Relaxed structures: bilayer VCl3

The layers stand free in vacuum.

One layer alone (6 Cl and 2 V atoms), relaxed in r2SCAN+rVV10:
8
Lattice="6.0021 0 0 -3.001 5.198 0 0 0 22.68" pbc="T T F"
Cl 2.085 0 12.869
Cl -1.043 1.806 12.869
Cl 1.959 3.392 12.869
V 3.001 1.733 14.218
V 0 3.465 14.217
Cl 3.915 0 15.568
Cl 1.044 1.808 15.568
Cl -1.957 3.39 15.568
